Relaxed point defects in Cu3GeTe4 (I-42m)

Each is one defect in a periodic cell, named by the atoms that it adds and removes. Nearby atoms may have rearranged, and its site needn't be the most stable one. Unless it was free, the lattice is the bulk crystal's, which may come from another functional.

One Te vacancy (Cu18Ge6Te23), relaxed in r2SCAN+rVV10:
47
Lattice="2.9533 -8.8599 -5.9062 2.9533 8.8599 -5.9062 11.8132 23.6264 0" pbc="T T T"
Te 7.404 4.504 -10.283
Te 13.22 16.256 -10.267
Cu 5.659 3.207 -9.121
Cu 8.786 11.75 -8.855
Cu 11.76 14.735 -8.854
Cu 14.742 17.693 -8.86
Cu 8.869 5.969 -8.84
Cu 14.77 23.584 -8.812
Te 4.373 4.373 -7.362
Te 7.411 7.44 -7.416
Te 10.282 10.272 -7.445
Te 7.407 13.326 -7.435
Te 13.31 13.3 -7.45
Te 10.283 16.176 -7.378
Te 13.351 19.235 -7.418
Te 13.335 25.136 -7.421
Te 4.436 -1.459 -7.334
Ge 6.156 0.284 -6.179
Cu 2.969 -2.954 -5.885
Ge 5.888 5.926 -5.884
Cu 8.854 8.867 -5.885
Ge 5.898 11.799 -5.92
Ge 11.802 11.795 -5.908
Cu 8.801 14.752 -5.859
Ge 11.834 17.704 -5.904
Ge 11.821 23.635 -5.883
Cu 2.942 2.901 -5.843
Cu 9.167 20.971 -5.63
Te 7.331 16.266 -4.457
Te 4.419 1.405 -4.422
Te 7.346 4.359 -4.359
Te 4.313 7.401 -4.36
Te 7.448 10.349 -4.37
Te 10.304 13.333 -4.383
Te 13.316 16.148 -4.376
Te 10.284 19.16 -4.357
Te 13.311 22.082 -4.365
Te 13.307 28.001 -4.363
Cu 6.152 8.6 -3.223
Cu 2.933 -0.024 -2.958
Cu 2.882 5.898 -2.899
Cu 8.907 11.824 -2.924
Cu 8.813 17.646 -2.948
Cu 11.803 20.617 -2.943
Te 7.379 13.3 -1.559
Te 1.424 1.419 -1.527
Cu 11.793 23.604 -0.033
